Relaxed structures: amorphous Hf49Al40Zn11 oxide

A learned potential made each cell by melting and quenching, and DFT then relaxed it at 0 K.

A cell of the glass, with its volume free (Al14Hf18O61Zn4), relaxed in r2SCAN+rVV10:
97
Lattice="10.5018 0 0 0 10.5018 0 0 0 10.5018" pbc="T T T"
Zn 2.703 3.668 0.094
Al 1.868 6.769 0.126
Al 9.595 8.525 0.145
Al 5.529 4.732 0.162
O 5.663 0.649 0.283
O 5.706 6.656 0.275
O 2.516 0.836 0.393
O 8.661 1.834 0.575
O 9.393 4.277 0.75
O 0.488 7.589 0.84
Hf 0.435 1.49 0.895
Al 4.499 8.186 0.984
O 8.631 7.257 1.116
Hf 7.312 0.382 1.238
O 3.17 7.072 1.193
O 4.187 4.235 1.294
O 6.788 4.687 1.546
O 1.686 2.967 1.609
Hf 6.943 6.622 2.013
Al 2.951 0.479 2.082
Hf 8.236 3.416 2.123
O 3.883 9.547 2.111
O 6.815 2.044 2.376
O 5.615 7.991 2.371
Hf 10.135 6.747 2.512
O 8.993 10.152 2.531
O 1.269 0.354 2.588
O 1.278 5.612 2.666
O 4.021 1.685 2.774
O 9.873 2.161 2.826
Hf 3.336 3.595 3.082
Zn 0.508 3.837 3.077
Zn 2.827 6.793 3.063
O 6.462 10.21 3.093
Al 10.291 0.525 3.412
O 9.141 4.911 3.414
O 8.262 7.555 3.541
Al 4.893 9.118 3.617
O 0.431 8.009 3.812
Hf 5.8 1.586 4.038
O 6.389 5.928 3.958
Hf 8.034 9.529 4.245
O 1.818 3.159 4.296
O 3.628 8.045 4.319
O 3.736 5.413 4.443
O 4.629 3.104 4.597
O 7.183 3.276 4.657
O 4.684 0.023 4.898
O 9.738 0.016 4.98
Al 8.56 4.332 5.014
Al 7.343 7.025 5.009
O 6.305 8.508 5.063
Hf 5.568 4.681 5.355
O 7.223 0.565 5.551
Al 3.695 6.901 5.625
O 9.73 3.283 5.685
Hf 0.25 7.968 5.747
O 7.725 5.552 6.007
O 8.691 8.025 5.981
Zn 1.272 3.067 6.062
Hf 9.025 1.494 6.38
O 10.379 6.15 6.496
O 2.144 7.093 6.479
O 4.981 6.205 6.639
Hf 5.585 9.872 6.59
O 0.511 1.537 6.92
O 5.369 3.532 7.136
O 0.884 9.228 7.112
O 4.178 8.519 7.152
O 2.391 4.231 7.264
Hf 8.647 6.459 7.725
Al 2.484 8.616 7.725
O 8.004 2.502 7.821
O 9.092 0.062 7.877
O 6.738 8.674 7.867
O 5.541 0.877 7.988
Hf 1.259 5.676 8.003
Al 3.941 3.938 8.091
Al 6.288 2.529 8.27
O 2.602 10.28 8.423
Hf 0.616 0.309 8.476
O 9.759 4.969 8.543
O 7.012 6.081 8.626
Hf 5.332 7.119 8.675
Al 8.141 9.332 8.658
O 9.339 7.984 8.884
O 2.026 7.401 8.955
O 3.742 2.588 9.204
O 4.425 5.257 9.158
O 0.201 2.202 9.493
Hf 4.08 0.549 9.627
Hf 8.945 3.369 9.555
O 6.65 3.492 9.741
O 4.547 8.813 9.819
O 1.61 5.153 9.944
O 8.009 9.52 10.394
O 0.064 10.133 10.369

A cell of the glass, with its volume free (Al16Hf18O64Zn4), relaxed in r2SCAN+rVV10:
102
Lattice="10.5828 0 0 0 10.5828 0 0 0 10.5828" pbc="T T T"
Zn 3.498 8.649 0.323
Al 0.198 3.562 0.391
O 4.228 3.918 0.368
O 7.54 7.067 0.463
O 9.293 4.561 0.576
Hf 0.458 9.112 0.626
O 8.475 1.907 0.68
O 1.525 4.714 0.741
Al 5.777 7.152 0.728
O 6.918 3.978 0.774
Al 8.006 0.275 1.219
O 3.631 1.526 1.235
Hf 9.239 6.523 1.387
O 2.096 10.109 1.354
O 5.054 8.549 1.514
Hf 2.666 3.272 1.697
O 9.561 10.087 1.697
Al 5.488 4.222 1.763
O 0.19 7.772 2.113
O 0.108 3.063 2.161
Hf 8.436 3.436 2.228
O 5.847 5.967 2.17
O 6.701 0.164 2.484
Al 2.962 0.516 2.531
O 8.266 7.789 2.783
O 4.07 4.021 2.934
Al 5.559 9.419 2.885
O 8.616 5.289 3.035
O 2.071 1.872 3.217
O 6.622 3.266 3.194
O 8.964 1.797 3.372
Al 0.221 1.792 3.49
Hf 9.795 9.003 3.526
O 4.106 10.257 3.524
Hf 7.083 6.483 3.738
O 0.416 0.02 4.155
Hf 7.212 1.248 4.22
O 5.751 8.134 4.166
O 8.185 9.856 4.353
O 5.142 1.799 4.492
Hf 4.886 3.717 4.837
O 0.093 7.745 4.88
O 6.146 5.26 5.134
Al 4.394 0.356 5.206
O 0.354 2.324 5.244
O 2.972 4.108 5.494
O 8.122 7.129 5.554
Al 4.687 7.86 5.579
Zn 1.888 8.04 5.615
O 6.312 0.114 5.744
O 7.923 2.347 5.832
O 3.342 6.714 5.828
Al 1.99 2.69 5.922
Al 0.371 0.366 5.969
O 3.906 9.398 5.952
O 2.941 1.179 6.06
Al 9.918 6.788 6.232
Hf 7.849 9.14 6.238
O 9.401 5.062 6.312
O 9.32 10.506 6.432
Al 2.321 5.339 6.8
O 5.838 7.485 6.848
O 1.344 9.608 6.758
O 5.176 3.068 6.862
Hf 9.552 3.151 6.966
Hf 7.221 5.624 6.97
O 1.017 6.596 7.099
O 1.342 3.732 7.274
Hf 6.608 1.691 7.355
O 9.597 8.124 7.443
O 0.458 1.447 7.529
Hf 3.209 10.375 7.809
O 5.175 0.33 7.932
O 7.83 3.927 7.857
O 3.099 8.296 8.149
O 7.37 9.698 8.091
O 5.652 5.209 8.332
Zn 9.544 0.299 8.358
O 8.406 1.748 8.371
O 3.14 5.296 8.409
O 7.94 6.587 8.418
Hf 4.613 6.958 8.448
Hf 0.893 8.344 8.374
Al 1.263 2.519 8.719
O 3.063 2.003 8.778
Hf 4.527 3.596 8.915
O 10.24 3.347 9.198
O 6.127 2.469 9.276
O 1.727 10.311 9.284
Hf 8.212 8.22 9.421
Al 5.886 9.962 9.356
O 5.888 8.147 9.503
O 9.972 9.538 9.521
Hf 8.004 3.281 9.798
O 4.136 10.234 9.937
Zn 2.442 5.95 10.294
O 9.951 7.35 10.271
O 1.793 7.819 10.271
Al 2.75 0.806 10.404
O 4.254 6.639 10.487
O 7.267 10.007 10.503
O 1.431 2.211 10.577

A cell of the glass, with its volume free (Al14Hf18O61Zn4), relaxed in r2SCAN+rVV10:
97
Lattice="10.4122 0 0 0 10.4122 0 0 0 10.4122" pbc="T T T"
O 9.507 3.89 0.01
O 8.44 10.001 0.057
Al 8.729 8.241 0.223
O 3.07 4.423 0.454
O 2.816 7.345 0.608
O 4.873 9.945 0.584
Hf 4.628 1.477 0.7
Hf 1.085 4.3 0.654
Al 3.996 6.007 0.776
O 5.553 7.056 0.826
Hf 1.115 0.763 0.907
O 8.884 6.357 0.903
O 6.785 1.669 1.149
O 6.586 4.679 1.333
Al 7.081 6.497 1.526
Hf 3.317 9.119 1.578
O 7.652 8.343 1.729
O 1.114 2.63 1.796
O 9.67 1.024 1.865
Hf 7.779 0.113 2.014
O 3.051 0.777 1.972
O 0.859 5.432 2.248
O 1.219 9.541 2.254
O 4.756 2.645 2.446
O 4.248 5.485 2.497
Al 9.509 5.711 2.525
Al 5.463 4.227 2.599
O 8.957 3.996 2.713
Zn 2.914 2.305 3.197
O 7.775 6.116 3.172
O 4.009 8.204 3.152
O 6.046 10.377 3.335
Hf 10.096 2.435 3.354
O 8.946 9.546 3.606
Al 0.294 9.73 3.722
O 8.025 1.594 3.809
Zn 7.961 7.884 3.826
Al 3.984 6.523 3.918
O 1.678 3.479 4.112
O 6.359 3.864 4.13
Al 8.065 4.454 4.202
Al 1.309 5.309 4.223
Hf 5.9 1.709 4.281
O 9.991 5.915 4.332
O 2.316 6.758 4.481
Zn 5.367 8.866 4.488
O 0.088 0.898 4.564
O 5.549 6.808 4.697
O 3.968 1.928 4.918
O 3.93 4.944 5.076
O 0.608 8.778 5.105
O 9.481 3.515 5.179
O 7.324 8.798 5.393
Hf 8.508 0.267 5.471
O 7.816 5.287 5.762
O 4.016 9.068 5.936
O 6.646 1.067 6.013
Hf 3.093 3.389 6.021
O 1.204 4.873 6.024
Hf 5.791 5.245 6
Hf 2.166 8.2 6.036
Al 9.642 5.309 6.083
Al 10.337 2.82 6.626
O 9.268 1.506 6.914
O 1.551 2.112 6.861
O 5.057 3.552 6.911
Hf 7.73 7.9 7.156
O 9.366 6.642 7.3
O 8.858 9.549 7.305
O 6.073 6.622 7.393
O 1.926 6.864 7.514
Al 4.622 9.547 7.534
Zn 5.881 1.965 7.742
O 10.062 4.276 7.69
O 1.708 9.445 7.668
Al 1.394 5.186 7.792
O 4.163 0.795 7.898
O 2.755 4.076 8.023
O 6.255 9.126 8.029
Hf 2.171 0.858 8.387
Hf 8.922 0.529 8.73
O 3.898 8.37 8.663
O 7.499 1.873 8.903
O 7.447 4.779 9.042
Hf 9.165 5.695 9.208
Hf 5.566 7.428 9.215
Al 3.956 4.06 9.305
O 7.754 7.45 9.318
Hf 1.775 7.949 9.292
O 0.294 1.114 9.414
O 4.512 5.721 9.423
O 0.934 5.652 9.494
O 5.251 2.939 9.752
O 10.284 8.063 9.835
O 2.759 1.876 10.072
O 2.137 9.782 10.194
Hf 7.453 3.324 10.366

A cell of the glass, with its volume free (Al14Hf18O61Zn4), relaxed in r2SCAN+rVV10:
97
Lattice="10.3613 0 0 0 10.3613 0 0 0 10.3613" pbc="T T T"
O 3.883 6.875 0.148
O 9.985 3.247 0.25
Hf 5.566 1.554 0.252
Al 0.563 10.352 0.409
O 9.277 5.845 0.514
O 0.093 8.515 0.551
Hf 2.243 7.897 0.682
Hf 4.885 5.165 0.783
Al 2.937 2.217 0.935
O 2.142 3.864 0.942
Al 6.833 9.354 0.926
O 4.594 3.163 1.055
O 6.54 6.344 1.288
O 1.537 1.162 1.354
Hf 8.797 2.292 1.425
O 9.52 0.404 1.528
O 1.311 6.199 1.544
O 6.784 0.65 1.739
O 3.993 0.829 1.782
Zn 9.766 7.219 1.911
O 5.517 8.705 1.92
O 8.046 8.719 2.246
O 2.469 9.074 2.337
O 4.017 5.566 2.631
O 7.762 3.623 2.673
Al 2.429 0.487 2.872
Hf 2.146 4.638 2.894
Hf 6.699 7.359 3.04
O 0.145 3.986 3.233
Hf 5.387 10.342 3.195
O 5.41 2.112 3.531
O 2.294 2.373 3.49
O 0.049 8.31 3.472
Hf 9.158 10.039 3.48
Al 8.901 4.654 3.578
O 8.679 6.388 3.557
O 9.217 1.796 3.671
Zn 1.937 8.049 3.855
Al 0.546 2.308 4.13
O 0.927 0.353 4.167
O 1.882 6.156 4.165
O 5.931 8.721 4.343
Hf 7.147 2.482 4.377
O 5.996 5.986 4.429
O 3.736 0.319 4.459
O 7.241 0.444 4.486
O 3.294 4.194 4.736
Hf 3.909 6.133 4.88
Al 9.68 7.423 4.879
O 8.524 8.739 4.979
Hf 4.088 2.388 5.071
O 3.444 8.056 5.124
O 8.203 4.168 5.198
O 0.558 3.149 5.735
Al 7.02 9.356 5.729
O 5.869 3.072 5.801
Al 0.919 10.089 5.924
O 9.728 6.006 6.045
O 0.605 8.311 6.068
Al 3.858 9.456 6.071
Hf 6.733 5.743 6.309
O 9.954 0.656 6.402
Zn 2.085 4.136 6.447
O 5.459 9.998 6.549
O 6.865 7.654 6.608
O 4.829 5.689 6.706
O 2.451 10.334 6.732
Hf 9.477 3.97 6.85
O 2.437 6.004 6.811
O 3.312 2.723 6.966
Hf 0.632 6.81 7.459
O 7.702 9.901 7.502
Al 8.97 0.702 7.791
O 8.528 2.445 7.829
O 7.778 4.856 7.929
O 3.989 8.515 7.884
O 0.387 4.732 8.223
Hf 6.055 8.866 8.258
Hf 3.786 6.495 8.403
Al 4.078 3.001 8.49
O 9.346 7.273 8.54
Zn 2.952 0.058 8.591
O 5.705 2.423 8.659
O 5.866 6.867 8.84
Al 7.243 3.262 8.88
O 9.828 0.012 9.222
O 3.928 4.61 9.187
O 1.721 6.745 9.228
Al 9.333 8.69 9.539
O 3.434 1.731 9.594
Hf 7.599 6.215 9.779
O 5.7 10.02 9.895
O 7.647 8.433 9.994
O 2.04 9.58 9.967
O 6.619 4.494 10.077
O 7.533 2.121 10.27
Hf 0.648 4.926 10.319

A cell of the glass, with its volume free (Al16Hf18O64Zn4), relaxed in r2SCAN+rVV10:
102
Lattice="10.5674 0 0 0 10.5674 0 0 0 10.5674" pbc="T T T"
O 7.247 8.947 0.14
O 3.597 4.356 0.205
Al 2.384 0.8 0.347
Al 8.056 3.991 0.277
Zn 1.55 4.99 0.339
O 2.436 6.795 0.294
O 4.776 8.309 0.543
Hf 8.672 7.436 0.749
Hf 5.576 1.67 0.752
Al 10.389 1.951 0.837
O 3.935 0.322 1.001
O 8.056 5.563 1.069
O 9.153 0.63 1.241
O 7.167 2.92 1.385
O 10.557 7.329 1.477
O 1.316 1.292 1.618
Al 3.653 9.206 1.587
O 5.046 5.62 1.731
Al 6.219 9.063 1.661
O 1.929 8.993 1.837
O 6.572 0.276 1.879
O 1.808 4.127 1.984
Al 3.673 4.35 2.144
O 4.582 2.757 2.269
O 9.804 2.931 2.31
O 7.437 7.969 2.432
Hf 8.189 1.587 2.717
Zn 6.835 5.454 2.69
Al 0.8 8.049 2.936
O 4.817 8.978 2.863
Al 0.564 3.731 3.227
Zn 2.029 0.979 3.534
O 9.817 8.628 3.693
Al 5.423 2.705 3.829
O 3.451 4.992 3.866
O 0.52 5.428 3.904
O 6.047 4.374 4.051
O 8.35 6.037 4.115
O 6.839 1.798 4.211
O 1.913 7.616 4.23
O 9.239 0.957 4.256
O 1.442 2.631 4.35
O 3.786 0.438 4.479
Hf 8.029 7.951 4.485
Al 4.738 9.529 4.491
Al 2.138 5.88 4.642
O 1.113 10.192 4.731
Al 9.965 10.088 4.759
O 6.454 9.29 4.945
O 4.358 2.778 5.196
O 9.782 3.525 5.195
Zn 8.239 2.463 5.617
Hf 4.786 4.716 5.582
Hf 9.759 5.47 5.551
O 3.993 8.558 5.731
O 8.814 9.361 5.899
Al 0.969 3.031 6.009
Al 3.76 1.345 6.121
O 3.241 6.092 6.125
Hf 1.976 8.898 6.076
O 1.199 4.793 6.216
O 0.436 7.234 6.384
O 5.89 6.233 6.459
O 8.4 6.949 6.487
O 7.146 3.866 6.656
Hf 6.948 10.237 6.725
O 2.739 0.035 6.93
O 5.373 0.999 6.924
O 2.505 2.449 7.038
O 7.914 1.354 7.227
Hf 4.483 7.389 7.372
O 0.084 2.376 7.46
O 4.821 3.811 7.517
O 0.378 9.679 7.489
O 9.431 4.929 7.671
Hf 7.37 5.519 7.801
Hf 1.686 6.093 7.756
Hf 9.645 8.123 7.783
O 5.762 8.944 7.842
O 2.589 7.979 7.877
Hf 6.361 2.488 8.09
Hf 1.336 0.834 8.178
O 8.073 9.447 8.311
Al 10.254 3.668 8.624
O 3.535 5.738 8.622
Hf 3.361 3.541 8.871
O 1.292 4.436 9.012
O 0.389 7.049 9.003
O 5.798 6.758 9.077
Al 6.829 8.264 9.111
O 8.251 7.049 9.181
O 7.182 4.105 9.307
O 2.251 1.985 9.65
O 4.835 2.323 9.564
O 10.353 1.086 9.694
O 7.021 1.244 9.772
O 1.947 10.023 9.849
Hf 8.664 0.091 9.92
O 9.78 8.909 10.179
O 9.68 3.429 10.316
Hf 1.145 8.302 10.45
Hf 4.38 6.322 10.558

A cell of the glass, with its volume free (Al14Hf18O61Zn4), relaxed in r2SCAN+rVV10:
97
Lattice="10.3075 0 0 0 10.3075 0 0 0 10.3075" pbc="T T T"
O 7.764 7.126 0.123
O 5.757 5.687 0.345
Hf 6.782 2.706 0.616
O 0.11 0.65 0.792
O 5.938 0.772 0.828
O 2.653 1.937 0.876
Al 9.762 4.453 0.854
O 0.852 8.406 0.903
Al 0.871 2.207 1.134
O 3.156 6.998 1.081
O 5.761 8.557 1.113
O 3.412 9.549 1.335
O 10.3 6.032 1.39
Al 6.56 6.966 1.379
O 8.135 4.11 1.506
Hf 4.146 5.013 1.588
O 5.226 3.307 1.821
Al 0.087 9.644 2.067
Al 2.973 0.699 2.173
O 7.646 1.814 2.282
O 2.264 4.779 2.327
O 0.192 3.333 2.38
Hf 1.591 6.767 2.4
Al 4.253 8.272 2.37
Hf 6.776 10.265 2.496
O 5.088 6.605 2.6
O 8.621 9.508 2.643
O 1.324 0.539 2.951
O 7.481 6.999 2.958
O 0.262 8.115 3.306
O 4.037 1.221 3.443
Hf 8.558 3.34 3.364
O 2.823 8.166 3.53
O 5.409 9.125 3.479
Al 1.078 4.256 3.831
Hf 5.176 2.766 4.044
O 4.402 4.624 3.968
O 6.872 4.03 4.245
Hf 6.131 5.997 4.297
Hf 8.755 7.982 4.31
O 6.582 1.028 4.405
O 1.633 5.918 4.366
O 9.479 1.906 4.487
O 9.645 4.688 4.465
Al 0.88 1.188 4.637
O 1.592 2.88 4.877
Zn 4.851 10.181 4.926
Hf 1.464 8.553 5.027
O 10.087 9.889 5.023
Zn 3.297 5.645 5.309
O 7.788 6.5 5.345
Hf 8.318 0.703 5.589
O 4.853 6.792 5.612
O 7.615 9.078 5.607
O 2.099 0.199 5.65
O 10.203 7.234 5.857
O 4.797 2.635 5.989
Al 9.098 5.533 6.059
O 2.398 7.701 6.544
O 4.515 9.528 6.66
O 7.473 2.07 6.899
Zn 1.573 3.321 6.873
O 7.831 4.609 7.097
O 0.097 4.881 7.138
Al 4.608 7.766 7.1
O 2.593 5.132 7.175
Al 1.188 6.421 7.182
O 8.863 0.064 7.414
Hf 5.968 3.321 7.441
Hf 2.961 0.289 7.509
O 0.105 2.098 7.641
Hf 7.86 8.601 7.716
O 6.242 7.392 7.779
O 5.235 5.068 7.94
O 8.773 6.907 8.049
O 2.798 2.165 8.146
Hf 9.165 3.533 8.389
Zn 7.111 1.016 8.484
Al 3.66 5.455 8.579
O 1.48 9.821 8.613
O 3.79 7.222 8.68
Hf 7.06 5.853 8.922
O 1.179 7.007 8.898
O 6.532 9.641 8.865
Hf 10.035 0.532 9.046
O 5.225 2.314 9.174
O 7.171 3.786 9.215
O 3.885 9.817 9.204
O 9.184 9.064 9.413
O 8.429 1.786 9.643
O 9.182 5.167 9.607
Al 3.511 2.618 9.703
Hf 2.531 8.386 9.881
O 3.409 4.377 9.967
Hf 9.749 7.196 9.979
O 0.299 3.229 10.133
Al 5.365 9.729 10.15
